Relaxed structures from a DFT study of a Ge dangling bond (backed by three O) near the interface of nitrided GeO2 on Ge(001)

They can include metastable forms and reference structures, such as a clean host or a free molecule. Learned potentials proposed many of the starting structures, and made any amorphous part.

A periodic cell (Ge125H3N8O56, net moment 1 μB), relaxed in HSE06:
192
Lattice="11.3532 0 0 0 11.3532 0 0.4159 -0.037 28.0251" pbc="T T T"
O 5.526 0.046 0.175
O 5.658 5.481 0.219
O 0.142 6.231 0.215
Ge 6.95 6.566 0.803
Ge 4.528 10.057 0.789
Ge 1.193 0.953 0.861
Ge 4.474 4.411 1.013
Ge 1.506 7.09 1.035
Ge 10.658 10.601 0.966
Ge 9.555 3.57 1.072
Ge 7.702 1.933 1.211
Ge 5.891 8.461 2.081
Ge 0.167 2.734 2.227
Ge 2.955 11.277 2.247
Ge 8.799 0.073 2.325
Ge 8.628 5.537 2.252
Ge 0.17 8.696 2.265
Ge 5.81 2.862 2.386
Ge 2.946 5.681 2.394
Ge 10.068 7.109 3.553
Ge 7.319 9.877 3.558
Ge 4.376 1.364 3.665
Ge 1.54 4.179 3.681
Ge 4.44 7.158 3.665
Ge 10.149 1.435 3.823
Ge 7.22 4.276 3.819
Ge 1.615 9.924 3.791
Ge 0.124 5.669 5.025
Ge 5.863 11.288 5.013
Ge 2.971 2.785 5.107
Ge 5.814 5.737 5.145
Ge 3.039 8.504 5.15
Ge 8.679 8.485 5.055
Ge 0.196 -0.005 5.187
Ge 8.679 2.847 5.172
Ge 7.251 1.364 6.492
Ge 4.391 4.248 6.498
Ge 10.095 4.291 6.535
Ge 1.58 7.04 6.485
Ge 7.258 7.131 6.54
Ge 4.461 9.933 6.527
Ge 10.098 9.897 6.514
Ge 1.586 1.412 6.591
Ge 5.826 2.809 7.885
Ge 2.983 5.645 7.943
Ge 8.677 5.702 7.933
Ge 0.175 8.471 7.904
Ge 3.026 11.332 7.944
Ge 8.677 11.328 7.929
Ge 0.15 2.854 7.96
Ge 5.843 8.521 7.975
Ge 4.425 1.407 9.338
Ge 7.239 4.256 9.291
Ge 10.11 7.096 9.35
Ge 1.606 9.877 9.332
Ge 10.076 1.419 9.372
Ge 1.577 4.241 9.384
Ge 4.406 7.075 9.376
Ge 7.275 9.934 9.37
Ge 5.843 0.005 10.749
Ge 0.177 11.296 10.723
Ge 3.006 2.799 10.762
Ge 8.628 2.885 10.752
Ge 5.846 5.638 10.76
Ge 0.167 5.687 10.768
Ge 2.997 8.489 10.823
Ge 8.691 8.504 10.761
Ge 1.606 1.331 12.147
Ge 7.183 1.479 12.16
Ge 4.429 4.204 12.176
Ge 10.051 4.324 12.165
Ge 1.563 7.055 12.248
Ge 7.278 7.076 12.168
Ge 4.474 9.931 12.196
Ge 10.122 9.897 12.174
Ge 8.664 0.058 13.434
Ge 11.458 2.783 13.408
Ge 3.028 5.587 13.592
Ge 5.896 8.487 13.602
Ge 3.07 11.334 13.631
Ge 5.757 2.802 13.701
Ge 8.68 5.756 13.678
Ge 11.464 8.455 13.676
Ge 1.511 4.09 14.845
Ge 10.039 1.449 14.863
Ge 7.338 10.028 14.903
Ge 7.27 4.237 14.995
Ge 4.461 7.039 14.979
Ge 1.637 9.883 14.972
Ge 4.361 1.37 15.244
Ge 9.975 7.204 15.279
Ge 11.553 0.07 16.148
Ge 0.33 5.697 16.215
Ge 8.716 2.86 16.343
Ge 2.756 8.131 16.319
Ge 6.009 5.785 16.397
Ge 2.495 2.539 16.507
O 1.668 6.779 16.526
Ge 9.033 9.258 16.501
Ge 5.956 11.271 16.491
O 7.21 7.014 16.905
N 1.216 1.303 17.18
H 9.645 3.703 17.21
N 10.45 10.287 17.16
O 4.962 10.17 17.467
O 11.524 4.766 17.739
Ge 7.216 1.591 17.769
O 5.332 5.244 17.938
O 5.684 2.478 18.022
N 2.923 3.597 18.013
O 3.175 8.228 18.022
N 8.071 9.378 18.111
Ge 7.309 7.77 18.497
Ge 4.665 3.767 18.585
Ge 4.531 9.022 18.713
Ge 1.548 0.625 18.824
Ge 1.513 4.446 18.834
Ge 11.083 9.615 18.763
O 1.358 10.236 18.771
O 11.183 7.88 18.888
O 5.724 7.855 19.173
O 3.199 0.925 19.268
N 8.163 1.125 19.317
O 8.345 6.814 19.475
Ge 8.411 10.621 19.478
O 1.842 5.977 19.593
O 8.554 4.016 19.834
O 10.025 10.217 20.028
O 0.453 0.934 20.136
O 0.848 3.592 20.189
Ge 0.465 6.88 20.18
O 4.119 9.704 20.25
O 4.804 3.772 20.329
Ge 3.898 0.01 20.587
Ge 8.44 2.436 20.629
Ge 8.843 5.587 20.571
O 7.223 10.091 20.627
O 5.379 0.87 20.834
O 10.539 5.885 20.854
Ge 11.614 2.308 21.169
Ge 5.38 2.521 21.412
O 1.145 7.863 21.435
O 9.914 2.333 21.583
O 7.087 2.676 21.757
O 2.881 0.104 21.983
O 7.943 5.681 22.074
Ge 7.332 9.953 22.371
O 8.29 8.465 22.534
O 1.233 2.274 22.634
O 4.196 2.574 22.718
Ge 2.787 1.539 22.972
O 5.745 7.441 22.986
O 8.337 11.282 23.005
Ge 7.457 7.038 23.055
Ge 1.518 7.463 23.08
O 1.652 5.697 23.291
O 3.065 8.149 23.52
O 11.559 8.297 23.896
Ge 4.494 7.396 24.198
O 2.949 0.922 24.584
O 4.205 5.705 24.556
Ge 8.591 0.028 24.737
Ge 2.55 5.178 24.734
O 7.742 6.828 24.738
O 9.393 1.532 25.13
H 7.187 4.082 25.23
Ge 11.085 9.374 25.178
O 9.412 9.894 25.194
O 0.479 10.961 25.193
O 2.652 3.517 25.259
O 6.969 -0.027 25.443
N 8.12 4.191 25.6
O 10.354 5.886 25.701
O 4.904 8.222 25.686
Ge 2.045 0.051 25.797
Ge 8.614 5.887 25.894
O 1.81 6.272 25.862
O 5.026 1.911 26.181
O 2.659 9.825 26.158
Ge 8.897 2.74 26.322
Ge 3.433 2.578 26.569
Ge 11.63 6.656 26.576
O 11.361 8.391 26.605
Ge 6.358 0.934 26.779
Ge 3.89 8.879 26.965
N 2.239 1.272 27.139
O 10.209 3.381 27.307
N 7.754 1.863 27.426
O 8.32 6.795 27.366
H 10.486 10.284 27.62
O 3.722 3.71 27.869
O 3.095 7.597 27.859

A periodic cell (Ge125H3N8O56, charge -1), relaxed in HSE06:
192
Lattice="11.3532 0 0 0 11.3532 0 0.4159 -0.037 28.0251" pbc="T T T"
O 5.523 0.063 0.179
O 5.636 5.478 0.226
O 0.107 6.28 0.228
Ge 6.942 6.557 0.785
Ge 4.536 10.056 0.761
Ge 1.19 0.935 0.855
Ge 9.55 3.563 1.044
Ge 4.458 4.401 1.015
Ge 1.5 7.101 1.031
Ge 10.65 10.594 0.966
Ge 7.694 1.936 1.19
Ge 5.89 8.459 2.067
Ge 0.164 2.729 2.209
Ge 8.628 5.531 2.234
Ge 2.96 11.263 2.235
Ge 8.79 0.076 2.315
Ge 0.171 8.7 2.273
Ge 5.809 2.859 2.384
Ge 2.936 5.681 2.39
Ge 10.067 7.104 3.547
Ge 7.318 9.873 3.55
Ge 4.376 1.356 3.658
Ge 1.534 4.173 3.674
Ge 4.438 7.158 3.656
Ge 10.146 1.436 3.812
Ge 7.223 4.276 3.811
Ge 1.62 9.926 3.793
Ge 0.123 5.665 5.023
Ge 8.681 8.483 5.05
Ge 5.865 11.284 5.01
Ge 2.972 2.782 5.1
Ge 5.816 5.738 5.138
Ge 3.043 8.502 5.149
Ge 0.196 0.001 5.182
Ge 8.681 2.848 5.168
Ge 7.255 1.362 6.49
Ge 4.396 4.246 6.493
Ge 10.097 4.289 6.537
Ge 1.584 7.036 6.483
Ge 7.26 7.13 6.538
Ge 4.466 9.93 6.528
Ge 10.103 9.896 6.51
Ge 1.589 1.413 6.591
Ge 5.832 2.81 7.884
Ge 2.991 5.643 7.944
Ge 8.681 5.702 7.934
Ge 0.181 8.47 7.903
Ge 3.031 11.331 7.945
Ge 8.684 11.326 7.929
Ge 0.156 2.854 7.964
Ge 5.85 8.52 7.978
Ge 4.432 1.407 9.34
Ge 7.246 4.255 9.296
Ge 1.614 9.875 9.335
Ge 10.084 1.416 9.377
Ge 1.586 4.24 9.388
Ge 4.414 7.073 9.38
Ge 10.116 7.095 9.351
Ge 7.283 9.933 9.375
Ge 0.187 11.294 10.73
Ge 5.853 0.007 10.754
Ge 3.016 2.798 10.769
Ge 8.636 2.883 10.758
Ge 5.856 5.638 10.77
Ge 0.175 5.687 10.772
Ge 3.007 8.489 10.828
Ge 8.701 8.502 10.768
Ge 1.619 1.328 12.157
Ge 7.194 1.479 12.171
Ge 4.44 4.203 12.187
Ge 10.062 4.322 12.171
Ge 7.291 7.075 12.181
Ge 4.487 9.932 12.202
Ge 10.133 9.894 12.182
Ge 1.571 7.055 12.253
Ge 8.677 0.056 13.444
Ge 11.47 2.781 13.416
Ge 3.09 -0.018 13.644
Ge 3.036 5.588 13.599
Ge 5.91 8.493 13.613
Ge 5.769 2.803 13.716
Ge 8.695 5.75 13.693
Ge 11.476 8.453 13.687
Ge 10.053 1.447 14.873
Ge 1.524 4.085 14.855
Ge 7.354 10.033 14.921
Ge 7.286 4.232 15.016
Ge 4.472 7.041 14.981
Ge 1.651 9.883 14.979
Ge 4.383 1.368 15.267
Ge 9.984 7.208 15.295
Ge 11.569 0.069 16.159
Ge 0.342 5.694 16.224
Ge 2.773 8.135 16.329
Ge 8.724 2.841 16.366
Ge 6.024 5.797 16.401
Ge 2.509 2.535 16.521
O 1.688 6.774 16.506
Ge 9.042 9.261 16.526
Ge 5.985 11.275 16.524
O 7.204 7.044 16.894
N 1.228 1.303 17.19
H 9.665 3.695 17.208
N 10.468 10.283 17.156
O 4.978 10.136 17.439
O 11.544 4.755 17.743
Ge 7.242 1.584 17.83
O 5.327 5.257 17.929
O 5.715 2.507 18.006
N 2.941 3.598 18.017
O 3.185 8.235 18.028
N 8.108 9.369 18.134
Ge 7.324 7.775 18.51
Ge 4.683 3.778 18.591
Ge 4.552 9.02 18.721
Ge 1.556 0.623 18.841
Ge 1.533 4.447 18.845
Ge 11.068 9.63 18.781
O 1.349 10.241 18.777
O 11.198 7.893 18.886
O 5.727 7.829 19.16
O 3.212 0.917 19.259
N 8.196 1.13 19.361
O 8.36 6.746 19.409
O 1.859 5.991 19.573
Ge 8.38 10.596 19.577
O 8.581 4.003 19.854
O 0.456 0.952 20.141
O 10.03 10.222 20.053
O 0.905 3.594 20.215
Ge 0.482 6.889 20.175
O 4.108 9.716 20.236
O 4.817 3.807 20.333
Ge 3.941 0.025 20.587
Ge 8.861 5.585 20.577
O 7.104 10.096 20.578
Ge 8.456 2.435 20.673
O 5.393 0.941 20.77
O 10.566 5.876 20.827
Ge 11.632 2.318 21.188
Ge 5.396 2.559 21.424
O 1.173 7.848 21.441
O 9.941 2.363 21.619
O 7.095 2.72 21.786
O 2.912 0.122 21.974
O 8.001 5.711 22.085
Ge 6.897 10.022 22.424
O 8.119 8.575 22.466
O 1.255 2.273 22.649
O 4.211 2.591 22.729
O 8.237 11.296 22.921
Ge 2.813 1.542 22.978
Ge 7.46 7.109 23.009
O 5.698 7.2 22.968
Ge 1.51 7.446 23.093
O 1.613 5.678 23.326
O 3.06 8.101 23.554
O 11.544 8.285 23.889
Ge 4.498 7.327 24.199
Ge 8.534 0.038 24.607
O 2.965 0.923 24.592
O 4.162 5.658 24.633
O 7.785 6.883 24.702
Ge 2.503 5.165 24.775
O 9.347 1.535 25.091
H 7.244 4.084 25.068
Ge 11.041 9.392 25.137
O 9.393 9.939 25.164
O 0.493 10.954 25.161
O 2.588 3.501 25.302
O 6.955 -0.026 25.444
N 8.103 4.203 25.584
O 10.343 5.879 25.715
O 4.917 8.171 25.684
Ge 2.05 0.031 25.782
Ge 8.595 5.903 25.851
O 1.785 6.273 25.904
O 5.014 1.924 26.198
O 2.671 9.81 26.152
Ge 8.879 2.737 26.282
Ge 3.416 2.564 26.578
Ge 11.596 6.687 26.577
O 11.325 8.419 26.581
Ge 6.358 0.935 26.762
Ge 3.907 8.861 26.938
N 2.235 1.242 27.14
O 10.19 3.375 27.286
N 7.736 1.889 27.418
O 8.3 6.783 27.35
H 10.48 10.268 27.622
O 3.691 3.683 27.9
O 3.114 7.609 27.886

A periodic cell (Ge250H7N16O112, charge +1), relaxed in HSE06:
385
Lattice="11.3532 11.3532 0 -11.3532 11.3532 0 0.4159 -0.037 28.0251" pbc="T T T"
O 5.626 11.285 0.024
O -5.821 11.402 0.146
O 0.216 6.188 0.151
O -5.678 16.829 0.213
O 5.683 16.828 0.173
O 0.158 17.547 0.256
Ge 4.559 10.055 0.744
Ge -4.356 6.532 0.756
Ge -6.803 10.053 0.773
Ge -4.391 17.914 0.806
Ge -10.144 12.312 0.86
Ge 1.222 12.303 0.869
Ge -1.778 3.525 1.005
Ge 1.541 7.06 1.012
Ge -0.678 10.599 0.959
Ge -1.787 14.921 1.047
Ge -6.855 15.759 1.014
Ge 4.505 15.752 0.965
Ge 1.512 18.452 1.046
Ge -0.688 21.949 0.957
Ge 7.712 13.242 1.122
Ge -3.642 13.284 1.179
Ge -5.426 8.445 2.044
Ge 5.89 8.455 2.074
Ge 0.176 2.732 2.22
Ge -2.681 5.505 2.213
Ge 0.187 8.676 2.233
Ge -8.381 11.275 2.236
Ge 3 11.284 2.233
Ge 0.185 14.098 2.212
Ge -2.703 16.885 2.247
Ge -2.548 11.42 2.305
Ge 8.797 11.413 2.305
Ge 5.838 14.195 2.328
Ge 0.16 20.047 2.269
Ge 2.966 5.666 2.398
Ge -5.525 14.205 2.381
Ge 2.983 17.029 2.357
Ge -1.27 7.1 3.53
Ge -4.022 9.868 3.539
Ge 7.322 9.869 3.547
Ge -6.886 7.151 3.633
Ge -1.285 18.467 3.556
Ge 1.548 4.176 3.678
Ge 4.445 7.156 3.662
Ge -6.966 12.714 3.658
Ge 4.403 12.729 3.65
Ge 1.562 15.55 3.659
Ge -1.205 1.426 3.802
Ge -4.109 4.253 3.775
Ge -9.729 9.921 3.774
Ge 1.639 9.911 3.757
Ge -1.196 12.79 3.801
Ge -4.12 15.627 3.81
Ge 0.13 5.665 5.023
Ge -2.662 8.478 5.043
Ge -5.481 11.28 5.006
Ge 5.877 11.291 5.01
Ge 0.14 17.031 5.02
Ge -5.52 5.719 5.112
Ge -8.301 8.495 5.122
Ge 3.045 8.5 5.148
Ge -8.378 14.131 5.106
Ge 2.986 14.148 5.093
Ge -5.534 17.085 5.14
Ge -2.674 19.842 5.061
Ge -2.667 2.836 5.159
Ge -11.154 11.343 5.172
Ge 0.209 11.341 5.159
Ge -2.663 14.197 5.164
Ge -1.258 4.282 6.526
Ge 1.583 7.04 6.481
Ge -4.089 7.115 6.519
Ge -6.894 9.92 6.511
Ge -1.247 9.899 6.5
Ge 4.468 9.933 6.518
Ge -4.098 12.719 6.481
Ge 7.261 12.72 6.492
Ge -6.961 15.602 6.492
Ge -1.247 15.647 6.522
Ge 4.404 15.61 6.488
Ge 1.594 18.408 6.477
Ge -4.095 18.48 6.535
Ge -1.249 21.256 6.513
Ge -9.77 12.755 6.584
Ge 1.594 12.763 6.569
Ge 2.983 5.642 7.947
Ge -2.673 5.693 7.932
Ge 0.176 8.472 7.904
Ge -8.332 11.318 7.94
Ge -2.679 11.329 7.923
Ge 3.033 11.333 7.938
Ge 8.687 11.335 7.938
Ge -5.529 14.16 7.883
Ge 0.155 14.206 7.948
Ge 5.834 14.17 7.886
Ge 2.993 17.009 7.94
Ge -2.667 17.056 7.928
Ge 0.184 19.837 7.911
Ge 0.147 2.845 7.959
Ge -5.515 8.504 7.958
Ge 5.848 8.522 7.975
Ge -4.108 4.255 9.306
Ge -1.248 7.093 9.347
Ge -4.104 9.934 9.349
Ge 1.607 9.882 9.326
Ge -6.937 12.753 9.33
Ge 4.427 12.769 9.333
Ge -4.108 15.608 9.281
Ge -1.24 18.456 9.347
Ge -1.276 1.422 9.392
Ge 1.571 4.233 9.38
Ge -6.944 7.075 9.387
Ge 4.409 7.076 9.37
Ge -9.755 9.892 9.357
Ge 7.279 9.938 9.37
Ge -1.281 12.779 9.362
Ge 1.575 15.608 9.369
Ge -2.688 8.511 10.735
Ge 0.174 11.308 10.713
Ge 3.007 14.173 10.749
Ge -2.72 2.89 10.785
Ge 0.162 5.677 10.772
Ge 3 8.49 10.822
Ge -5.539 11.343 10.757
Ge 5.849 11.368 10.753
Ge -8.358 14.138 10.763
Ge -2.74 14.233 10.76
Ge -5.497 16.991 10.757
Ge 0.154 17.038 10.773
Ge 5.858 16.991 10.788
Ge 2.988 19.841 10.839
Ge -2.65 19.872 10.77
Ge 0.174 22.674 10.774
Ge -1.271 9.915 12.129
Ge 1.595 12.723 12.122
Ge -6.908 15.532 12.15
Ge -1.3 4.334 12.2
Ge 1.569 7.047 12.238
Ge -4.073 7.101 12.182
Ge -6.92 9.934 12.229
Ge 4.472 9.942 12.189
Ge -9.754 12.718 12.208
Ge -4.19 12.813 12.158
Ge 7.181 12.832 12.187
Ge 4.427 15.554 12.192
Ge -1.32 15.677 12.172
Ge -4.062 18.434 12.159
Ge -1.242 21.263 12.217
Ge 1.545 18.408 12.255
Ge 0.084 14.135 13.425
Ge 0.132 2.851 13.503
Ge -2.718 11.395 13.45
Ge 8.653 11.431 13.507
Ge 3.062 5.564 13.571
Ge -5.49 8.483 13.624
Ge 0.067 8.468 13.594
Ge 5.901 8.49 13.592
Ge 3.057 11.371 13.587
Ge 3.01 16.937 13.603
Ge -2.65 5.8 13.699
Ge -8.341 11.314 13.696
Ge -5.638 14.109 13.702
Ge 5.761 14.155 13.736
Ge -2.701 17.099 13.694
Ge 0.094 19.801 13.703
Ge 1.563 9.927 14.824
Ge -4.043 10.008 14.926
Ge -1.337 12.79 14.875
Ge 10.046 12.838 14.925
Ge 1.493 15.447 14.86
Ge 1.57 4.166 14.954
Ge -4.103 4.309 14.986
Ge 4.5 7.01 14.952
Ge 7.329 9.992 14.965
Ge -4.109 15.535 14.963
Ge 4.401 18.408 15.004
Ge 1.556 21.23 15.06
Ge -1.307 7.244 15.293
Ge -7.032 12.696 15.287
Ge 4.288 12.74 15.269
Ge -1.391 18.544 15.297
Ge 2.826 8.305 16.108
Ge 0.175 11.395 16.154
Ge -2.521 3.079 16.315
Ge 0.547 5.934 16.308
Ge 11.463 11.404 16.286
Ge 0.311 17.034 16.258
Ge -5.401 5.816 16.415
Ge -2.664 14.201 16.352
Ge -5.344 17.062 16.392
Ge 2.701 19.479 16.391
Ge -2.331 9.248 16.523
Ge -5.409 11.254 16.52
Ge 6.075 11.465 16.454
Ge 2.435 13.895 16.545
Ge 2.456 2.498 16.604
Ge 9.023 9.229 16.584
O 1.601 18.144 16.664
O -4.207 7.054 16.904
O 1.806 7.074 16.868
O -4.017 18.137 16.966
H -1.592 3.962 17.137
N -0.9 10.256 17.186
N 1.212 12.601 17.19
H -1.752 15.075 17.205
N 1.166 1.26 17.285
O 3.634 9.343 17.325
N 10.305 10.354 17.355
O -6.361 10.178 17.559
Ge 7.271 13.223 17.648
O 0.247 4.943 17.759
Ge -4.15 12.926 17.788
O 0.121 16.062 17.759
O 5.274 5.207 17.916
O 5.634 13.924 17.864
N 2.87 14.946 18.05
O 5.26 16.654 17.963
N 2.898 3.554 18.108
N -3.273 9.348 18.145
O -5.691 13.796 18.063
O 3.154 19.625 18.08
N 8.135 9.199 18.236
O 5.828 10.644 18.265
Ge 7.271 7.614 18.506
Ge -4.065 7.755 18.515
Ge -6.7 15.092 18.622
Ge 4.621 15.149 18.574
Ge 4.679 9.264 18.672
Ge -6.824 9.022 18.782
Ge -0.298 9.568 18.799
O 1.333 10.175 18.84
Ge 1.521 11.919 18.836
Ge 1.496 4.441 18.894
O -0.205 7.83 18.93
O 5.573 7.817 18.866
Ge -9.901 11.887 18.923
Ge 1.457 15.792 18.877
O 1.145 21.514 18.932
O -0.423 19.238 19.03
Ge -0.529 20.984 19.003
O -5.63 7.852 19.235
Ge 7.501 10.688 19.184
N 7.928 12.489 19.247
O -8.235 12.18 19.304
O 3.174 12.203 19.285
N -3.205 12.448 19.333
O -3.025 6.723 19.413
Ge -2.958 10.596 19.506
O 1.736 17.359 19.582
O -2.886 3.955 19.827
O 1.831 5.911 19.767
O -3.345 18.124 19.786
O -2.894 15.325 19.874
O 0.572 3.492 20.008
O -1.349 10.186 20.062
O 0.4 12.302 20.103
Ge 0.418 6.846 20.242
O 4.037 9.632 20.227
Ge 0.35 18.207 20.224
O 0.385 0.849 20.258
O -7.252 9.678 20.33
O 0.892 14.948 20.283
O 4.821 15.063 20.307
O 9.888 10.14 20.433
O -6.517 15.142 20.358
Ge -2.553 5.532 20.557
O -4.165 10.105 20.646
Ge -7.5 11.338 20.648
Ge 3.823 11.295 20.639
Ge 8.332 13.737 20.632
Ge -2.952 13.735 20.66
Ge -2.604 16.852 20.684
O 7.201 10.019 20.76
O -0.898 17.143 20.847
O -0.863 5.829 20.878
O 5.316 12.141 20.863
O -6.03 12.226 20.853
Ge 0.158 2.297 21.171
Ge 0.231 13.639 21.187
Ge 5.313 13.802 21.416
Ge -5.994 13.87 21.445
O 1.079 7.893 21.45
O 1.045 19.164 21.486
O -1.545 2.28 21.575
O -1.467 13.679 21.596
Ge 8.689 9.832 21.693
O 7.017 13.941 21.795
O -4.288 13.967 21.811
O 2.783 11.391 22.002
O -8.521 11.478 22.039
O -3.451 5.646 22.052
O -3.418 16.957 22.235
Ge -4.041 9.956 22.376
O -2.646 19.608 22.381
O -3.135 8.456 22.527
O 1.199 2.379 22.583
O 1.163 13.549 22.676
O 4.105 13.882 22.687
O -7.204 13.966 22.719
O 8.719 11.113 22.871
O -5.629 7.323 23.002
O 5.899 7.645 22.974
H -5.409 9.99 23.009
O -3.012 11.251 22.991
Ge 2.722 12.83 23.002
Ge -8.627 12.954 22.966
Ge -3.91 7 23.052
Ge 1.569 7.524 23.075
Ge -3.789 18.46 23.053
Ge 1.504 18.751 23.107
O 1.724 5.757 23.264
O 1.62 16.985 23.312
O 3.145 8.218 23.405
O 3.065 19.417 23.511
O 0.274 8.352 23.92
O 0.232 19.625 23.941
Ge 4.58 7.504 24.12
Ge -6.872 7.305 24.215
O 4.295 5.802 24.459
Ge 8.686 11.286 24.625
O 2.962 12.183 24.587
O -8.498 12.402 24.597
O 4.191 16.968 24.559
Ge 2.644 5.27 24.706
O -3.536 6.786 24.715
Ge -2.762 11.402 24.716
Ge 2.537 16.443 24.738
O -3.495 18.34 24.742
O 9.452 12.816 25.018
O -1.993 12.929 25.089
H 7.313 15.378 25.076
Ge -0.276 9.391 25.202
O 9.447 9.815 25.213
O -1.947 9.914 25.186
O 7.025 11.337 25.225
O 2.658 14.772 25.225
H -4.159 15.503 25.164
Ge -0.221 20.683 25.242
O 2.711 3.622 25.269
O 0.455 10.985 25.251
O 0.485 22.286 25.251
O -4.385 11.337 25.423
N -3.139 4.128 25.521
O 4.922 8.291 25.646
N -3.241 15.607 25.572
O -0.912 5.843 25.651
O -6.448 8.136 25.695
O -0.981 17.25 25.72
Ge -2.655 5.822 25.846
O 1.888 6.407 25.791
Ge -9.3 11.431 25.805
Ge 2.044 11.365 25.829
Ge -2.723 17.295 25.887
O 1.827 17.515 25.901
O -8.563 9.884 26.04
O 5.066 13.195 26.12
O -6.34 13.26 26.143
O 2.597 9.761 26.189
Ge 8.97 14.012 26.234
Ge -2.479 14.138 26.289
Ge 0.331 6.662 26.53
Ge 3.485 13.873 26.539
O -0.042 8.376 26.613
Ge 6.426 12.211 26.642
Ge -7.914 13.958 26.552
Ge 0.312 17.96 26.613
O 0.098 19.708 26.657
Ge -5 12.301 26.753
Ge -7.444 8.883 26.94
Ge 3.893 8.861 26.953
N 2.289 12.59 27.15
N -9.111 12.653 27.141
O -1.092 3.31 27.246
O -2.953 6.706 27.332
N 7.819 13.123 27.325
O -1.161 14.765 27.277
N -3.616 13.253 27.397
O -3.032 18.175 27.371
H -0.847 10.308 27.606
H 10.488 10.277 27.611
O 3.785 15.04 27.801
O 3.005 19.018 27.815
O 3.748 3.701 27.876
O 3.179 7.553 27.877
